Relaxed structures: amorphous Si12Ge8Se56.8S23.2

A learned potential made each cell by melting and quenching, and set its density. DFT then relaxed only the atoms.

A cell of the glass (Ge6S19Se46Si10), relaxed in r2SCAN-D3:
81
Lattice="13.7263 0 0 0 13.7263 0 0 0 13.7263" pbc="T T T"
Se 7.75 11.947 0.442
Se 2.634 2.059 1.311
Se 11.294 2.41 1.398
Se 2.639 8.886 1.52
Se 0.83 10.387 1.647
Se 6.38 1.112 1.737
Se 5.199 4.794 1.662
Se 13.453 6.373 1.879
Se 11.883 0.256 2.141
Se 8.104 13.38 2.275
Se 11.733 7.822 2.515
Se 2.077 0.264 2.781
Si 13.262 9.355 3.228
Se 6.787 5.294 3.325
Si 13.684 0.973 3.391
Se 13.619 3.262 3.446
Se 9.853 10.56 3.431
S 6.576 8.881 3.625
Ge 2.85 8.875 3.861
Se 12.071 11.19 3.945
Se 3.593 3.178 4.517
S 3.735 6.918 4.496
Si 5.864 7.048 4.464
Se 3.771 10.941 4.614
S 0.807 8.653 4.789
S 9.454 1.108 5.137
Si 5.808 10.122 5.186
Se 1.338 3.167 5.304
S 6.907 11.915 5.324
S 13.306 0.248 5.387
Ge 9.016 11.229 5.572
Se 1.228 12.546 5.606
Se 8.549 4.389 5.831
Se 4.563 4.233 6.328
S 6.291 1.355 6.397
Se 10.164 13.149 6.389
Si 8.232 2.217 6.516
Se 6.699 6.975 6.606
Se 11.864 4.119 7.148
Se 2.573 0.049 7.154
Se 5.584 8.993 7.164
Se 9.561 9.605 7.157
S 5.181 2.543 7.654
Se 1.185 5.698 7.732
Si 9.693 4.249 7.796
Se 3.437 11.991 8.435
S 8.944 2.37 8.505
S 1.198 3.597 8.615
Se 2.973 6.796 8.636
Se 7.994 12.866 8.921
S 1.914 10.587 9.045
Si 12.858 3.641 9.144
Se 9.175 6.051 9.087
Ge 9.515 11.021 9.103
Se 11.686 12.029 9.334
Se 12.204 8.447 9.727
S 12.227 1.746 9.882
Se 12.754 5.225 10.744
S 2.333 7.45 10.657
Si 12.658 10.483 10.664
Se 8.696 9.57 10.785
Se 6.648 12.778 10.82
Se 4.123 3.825 10.924
Ge 10.43 5.386 10.989
Se 1.091 11.05 11.101
Si 10.701 8.696 11.43
Se 2.462 2.221 11.456
Si 11.134 2.121 11.721
S 9.491 3.494 11.705
Ge 3.302 5.838 11.9
Se 10.301 0.055 12.179
S 10.138 6.964 12.554
S 11.764 10.148 12.596
Ge 7.963 13.717 12.611
Se 5.191 7.064 12.68
S 3.283 1.073 13.113
Se 12.692 2.729 13.282
Se 1.608 5.078 13.374
Se 0.278 7.03 13.367
S 6.24 5.326 13.547
S 7.212 1.902 13.556

A cell of the glass (Ge7S18Se45Si9), relaxed in r2SCAN-D3:
79
Lattice="13.6133 0 0 0 13.6133 0 0 0 13.6133" pbc="T T T"
Se 3.344 13.058 0.032
Se 1.904 2.935 0.177
S 13.351 5.75 0.162
Ge 7.503 7.407 0.468
Se 0.306 9.17 0.475
S 5.433 6.595 0.683
Se 4.248 8.482 0.667
Se 13.288 13.398 0.743
Se 9.511 10.258 0.812
Si 1.709 0.785 0.927
Se 6.957 3.146 0.911
S 7.357 9.616 0.865
Si 8.473 1.447 1.241
Se 12.583 7.432 1.386
S 7.416 13.202 1.434
Se 9.053 6.157 1.833
Si 1.927 3.208 2.452
Ge 8.995 11.935 2.454
S 3.289 8.511 2.603
Se 7.552 4.589 2.684
S 1.945 1.14 3.016
Se 3.804 4.391 2.963
Se 10.754 13.408 3.09
Se 9.531 1.843 3.2
Se 12.866 10.996 3.471
Se 0.089 4.066 3.556
Se 5.036 9.113 3.926
Se 1.088 6.102 4.222
Se 11.797 9.026 4.173
Se 8.04 10.837 4.341
S 2.943 12.076 4.409
Se 4.978 12.95 4.439
Se 3.041 5.164 5.06
Ge 10.013 10.037 5.412
Ge 13.108 11.812 5.721
Se 0.101 0.509 5.79
Se 10.764 3.356 5.918
Se 4.053 8.744 5.974
Ge 2.974 10.884 6.274
Si 5.13 0.027 6.625
S 9.146 8.315 6.565
S 4.345 2.01 6.735
S 7.272 0.061 6.794
Se 8.642 3.742 6.838
Se 12.356 6.7 6.764
Se 10.997 11.687 6.802
S 0.856 10.454 6.888
Se 12.214 4.441 7.39
Se 12.75 0.81 7.883
Se 10.764 7.906 8.007
Se 4.081 12.142 7.986
S 2.403 6.26 8.375
Si 7.627 0.743 8.774
Ge 4.637 2.534 8.887
Se 8.713 2.767 8.964
S 5.502 4.612 9.081
Se 0.995 0.036 9.166
Se 8.166 10.867 9.165
Si 3.518 5.016 9.73
Se 9.094 12.909 9.795
S 2.712 3.038 9.851
Se 5.758 0.849 10.106
Ge 1.424 6.751 10.32
Se 0.895 9.032 10.294
S 13.325 5.312 10.415
Se 6.198 8.375 10.973
Se 0.17 0.994 11.141
Se 6.797 10.586 11.121
Se 12.095 11.293 11.432
S 3.167 6.072 11.561
Se 8.003 7.063 11.773
S 11.32 7.945 11.773
Si 12.128 5.972 12.037
Si 12.985 9.254 11.988
S 10.376 4.75 12.08
Se 2.127 11.531 12.276
Si 0.11 12.644 12.261
Se 9.878 1.299 13.021
Se 11.166 3.182 13.532

A cell of the glass (Ge6S19Se46Si10), relaxed in r2SCAN-D3:
81
Lattice="13.7263 0 0 0 13.7263 0 0 0 13.7263" pbc="T T T"
S 2.719 11.919 0.146
Ge 5.194 5.567 0.36
S 9.245 7.026 0.378
Se 5.725 7.889 0.382
S 6.983 4.206 0.501
Se 3.601 2.019 0.674
Se 0.165 0.056 0.919
S 8.838 0.55 1.372
Se 5.313 0.665 1.504
Si 8.454 5.367 1.489
Se 10.309 4.067 1.658
S 0.202 4.913 1.7
Si 10.848 13.558 1.668
Se 3.629 10.573 1.761
Se 10.87 11.274 1.99
Se 3.733 5.686 2.211
Ge 3.194 3.404 2.566
Se 11.716 7.478 2.612
Ge 9.539 2.133 2.793
Se 0.441 10.302 2.838
Se 0.211 6.812 2.854
Se 0.821 3.241 2.961
Se 11.482 0.98 3.529
Se 7.635 6.164 3.508
Ge 4.448 0.542 3.694
Se 12.151 11.105 3.911
Si 3.053 11.295 3.856
Se 2.278 13.42 3.961
S 4.26 2.67 4.383
Se 8.014 2.493 4.542
S 1.627 9.948 4.691
S 5.986 12.981 4.696
Ge 10.935 7.229 4.834
Si 8.526 4.669 5.002
Se 8.985 8.525 5.049
Se 4.87 11.115 5.25
Se 10.758 4.909 5.423
Se 0.932 5.067 6.085
Se 3.712 7.583 6.305
Se 12.278 8.393 6.415
Se 10.403 9.87 6.527
S 11.949 2.053 6.94
Se 1.572 7.055 7.12
Se 7.91 5.093 7.153
Se 13.418 12.454 7.246
Se 9.706 12.955 7.221
Se 1.651 3.32 7.478
S 5.728 4.821 7.534
Si 11.72 0.14 7.879
Se 5.043 6.828 8.08
S 4.976 12.763 8.436
Se 8.257 0.536 8.549
Se 7.445 9.94 8.658
S 2.2 10.5 8.692
Si 12.075 2.616 8.988
Se 11.242 10.426 9.243
Si 0.603 11.823 9.265
Se 0.402 3.573 9.462
Se 10.38 4.061 9.536
Si 3.464 11.925 9.698
Ge 6.401 11.742 9.816
S 11.799 0.701 9.927
Se 10.574 8.254 9.895
Se 1.852 13.414 10.331
Si 8.43 8.823 10.391
S 7.989 13.211 10.457
S 12.912 11.076 10.67
Se 7.495 6.78 10.848
Se 13.037 6.158 11.423
Se 2.469 7.791 11.449
Se 4.773 11.051 11.379
Se 2.519 5.441 11.7
Se 10.383 3.649 11.852
S 4.621 4.902 12.034
S 8.21 9.76 12.318
Se 12.648 4.034 12.367
Si 7.635 7.772 12.903
Se 12.868 7.933 12.896
Se 1.451 8.299 13.457
S 11.962 0.427 13.662
S 0.744 11.78 13.691

A cell of the glass (Ge7S19Se47Si10), relaxed in r2SCAN-D3:
83
Lattice="13.8355 0 0 0 13.8355 0 0 0 13.8355" pbc="T T T"
S 5.462 1.365 0.177
Se 1.464 2.16 0.539
S 2.507 7.301 0.456
Se 6.312 11.74 0.549
S 13.196 12.758 0.514
Si 13.26 1.071 0.63
Se 10.659 10.084 1.234
S 11.124 5.346 1.298
Ge 6.732 2.778 1.374
Se 10.176 3.275 1.51
Si 3.23 10.953 1.572
Ge 5.301 13.551 1.646
Se 13.211 5.149 1.809
Si 5.863 6.156 1.837
Se 5.337 10.126 1.988
S 5.114 4.186 2.065
S 3.155 13.021 2.091
Se 8.073 6.437 2.374
Se 12.421 1.715 2.688
S 1.806 9.805 2.674
Se 9.203 11.014 2.783
Se 7.812 1.506 3.078
Se 4.411 7.289 3.216
S 5.998 0.369 3.651
Se 2.182 2.485 3.702
Se 0.47 0.814 3.834
Se 12.779 11.771 3.811
S 8.116 4.877 3.9
Ge 1.061 10.91 4.468
Se 9.579 9.937 4.857
Se 10.014 6.115 5.144
Se 4.728 5.949 5.192
Se 11.135 4.034 5.356
Se 0.71 5.599 5.544
Se 2.533 12.478 5.464
Se 10.23 13.756 5.486
Ge 11.183 11.558 5.574
Se 3.106 2.643 5.891
S 0.839 9.253 5.92
Se 11.466 7.567 6.601
Si 12.805 4.755 6.754
Si 1.673 4.085 6.945
Se 5.294 7.244 6.995
S 7.978 1.725 7.159
Se 1.133 12.737 7.341
S 7.507 7.265 7.401
Si 9.466 0.251 7.601
Se 8.344 5.268 7.554
Ge 0.205 10.549 7.595
S 13.759 3.063 7.672
Se 11.736 11.034 7.799
Se 11.981 6.11 8.358
Se 4.52 0.198 8.495
Se 2.681 5.445 8.553
S 8.685 12.399 8.661
Se 4.866 2.467 9.028
Se 11.015 1.016 9.126
Ge 7.233 2.412 9.163
S 0.698 9.249 9.343
S 7.9 4.492 9.641
Se 1.682 1.443 10.171
Se 10.945 9.161 10.397
Ge 9.457 13.614 10.415
Se 4.47 12.971 10.507
Se 1.843 4.784 10.654
Si 13.118 9.83 10.848
Se 13.489 12.102 10.848
Se 7.652 1.126 11.114
S 3.505 8.07 11.291
S 2.584 0.103 11.467
Se 3.782 4.52 11.977
Se 10.425 7.75 12.253
Se 10.03 12.353 12.356
Se 12.206 1.539 12.484
Si 12.202 13.089 12.484
Se 13.726 8.521 12.611
Si 3.927 6.646 12.825
Si 2.152 8.785 12.796
Se 2.648 10.967 13.209
S 5.917 6.808 13.613
Se 8.485 3.475 13.742
Se 0.457 4.197 13.749
Se 9.053 8.891 13.693

A cell of the glass (Ge6S19Se46Si10), relaxed in r2SCAN-D3:
81
Lattice="13.7263 0 0 0 13.7263 0 0 0 13.7263" pbc="T T T"
Se 4.182 10.021 0.145
S 7.676 11.426 0.279
S 3.108 6.577 0.37
Ge 6.974 13.526 0.437
Se 0.036 13.604 0.411
Se 6.571 4.471 0.841
Se 8.974 8.255 0.756
S 10.427 6.707 1.428
Se 12.543 7.265 1.435
Ge 6.122 10.363 1.496
Se 9.956 0.768 1.673
Se 3.173 2.554 1.791
Se 7.699 0.855 2.416
Se 3.926 6.044 2.431
Se 7.256 8.517 2.443
S 7.801 5.116 2.679
Se 2.31 4.456 2.885
Se 10.135 11.107 3.045
S 3.452 12.173 3.142
Se 4.611 1.685 3.428
Si 10.675 13.257 3.461
Se 5.494 11.323 3.567
Se 13.197 7.374 3.697
Se 0.679 9.415 3.74
S 12.783 13.661 3.694
Se 12.058 3.525 4.152
S 3.418 0.066 4.349
Se 7.612 3.79 4.35
Se 2.739 8.716 4.581
Si 12.023 1.412 5.051
Se 9.85 8.083 5.121
Se 10.868 10.163 5.135
Se 9.942 0.502 5.383
Se 5.764 4.859 5.498
Se 6.007 8.411 6.13
Ge 12.503 3.961 6.446
Se 7.679 11.767 6.446
Se 0.496 5.567 6.705
Si 2.574 9.566 6.725
Se 8.204 7.881 6.8
Se 13.087 1.734 7.029
Se 3.956 11.384 7.029
Se 0.461 10.208 7.247
Si 6.013 10.419 7.238
Se 7.738 2.287 7.583
Se 10.566 4.842 7.571
Ge 5.997 3.924 7.675
S 4.09 2.726 7.801
Se 2.965 8.004 8.377
Si 8.455 11.195 8.512
Se 9.674 2.999 8.682
Se 10.304 9.867 8.809
Ge 0.345 5.673 9.08
S 5.842 5.651 9.092
Si 1.074 9.055 9.138
S 6.682 10.261 9.273
S 9.168 12.939 9.539
Se 7.927 6.129 9.743
Si 3.939 1.915 9.767
Se 12.798 12.679 9.837
S 12.92 3.954 9.944
Se 13.139 7.688 9.904
S 4.992 0.071 10.047
S 1.854 1.488 10.009
Si 10.768 11.669 10.142
Se 2.407 5.29 10.203
S 1.806 10.273 10.737
Ge 1.157 3.416 10.897
Si 0.188 11.48 11.434
Se 4.823 3.11 11.499
Si 5.595 0.993 11.882
Se 7.932 6.46 12.027
Se 7.83 0.941 12.291
S 12.548 10.155 12.411
Se 10.621 11.27 12.392
S 1.425 12.704 12.68
S 8.15 4.456 13.064
Se 12.858 1.785 13.16
Se 0.827 3.416 13.241
Se 4.604 7.804 13.156
S 4.808 0.062 13.651

A cell of the glass (Ge7S18Se45Si9), relaxed in r2SCAN-D3:
79
Lattice="13.6133 0 0 0 13.6133 0 0 0 13.6133" pbc="T T T"
Se 2.972 3.752 0.086
Ge 11.075 12.068 0.237
Se 9.429 10.354 0.555
Se 5.59 0.329 0.652
Se 10.057 0.574 0.734
Se 2.343 5.989 0.657
Ge 0.709 10.376 1.321
Se 4.257 6.636 1.761
Se 11.748 7.514 1.913
Se 12.523 11.687 2.096
Se 1.773 2.586 3.012
S 9.791 7.506 2.977
Se 12.731 5.749 3.06
Se 1.476 9.498 3.418
Se 3.744 10.162 3.414
S 6.904 4.472 3.739
Se 3.953 2.277 3.778
Se 7.374 13.116 3.817
Se 3.641 6.187 3.999
S 8.411 3.144 4.124
S 9.226 12.039 4.055
Se 3.684 13.611 4.355
S 6.71 8.13 4.451
Ge 4.486 8.285 4.689
Se 0.706 2.36 5.089
Ge 10.538 7.567 5.091
Se 12.805 6.77 5.179
Se 7.631 1.429 5.308
Ge 7.065 6.1 5.35
Ge 1.771 0.327 5.727
S 0.62 12.012 5.804
Se 8.874 10.813 5.942
Se 10.906 9.732 6.109
Se 9.183 6.126 6.404
Se 3.841 8.607 6.946
S 5.594 5.66 7.023
S 5.554 7.522 7.871
Si 0.712 12.404 7.9
Se 6.746 12.996 7.853
S 1.98 0.512 7.973
Se 7.959 2.89 8.027
S 1.42 6.209 8.505
Se 12.142 12.647 8.487
S 13.283 3.261 8.761
S 11.651 4.498 8.997
Se 5.495 11.56 9.05
Se 6.799 1.387 9.154
Se 1.828 11.047 9.331
S 0.422 9.352 9.741
Si 1.144 4.507 9.753
Se 7.987 5.952 9.81
Se 3.113 3.294 9.915
Se 1.939 7.794 10.043
Se 8.57 9.547 10.467
Si 12.318 13.314 10.66
S 10.806 1.205 10.758
Se 4.358 13.203 11.081
Se 0.662 0.749 11.203
Ge 11.67 5.004 11.215
Se 11.179 7.322 11.331
Si 8.915 7.433 11.263
S 4.616 6.259 11.526
Si 6.652 5.603 11.625
S 7.98 12.732 11.727
Si 4.144 4.175 11.778
Se 0.312 4.833 11.849
S 11.845 11.578 11.807
Se 6.288 3.384 11.991
Si 8.072 10.699 12.361
Si 6.003 12.538 12.521
Si 11.194 1.771 12.764
Se 2.582 9.167 12.844
Se 10.413 3.911 12.958
S 6.044 10.454 13.034
Se 3.602 0.917 13.098
Se 7.789 6.857 13.175
Se 13.354 1.182 13.331
Se 0.304 8.654 13.318
Se 2.305 11.448 13.537
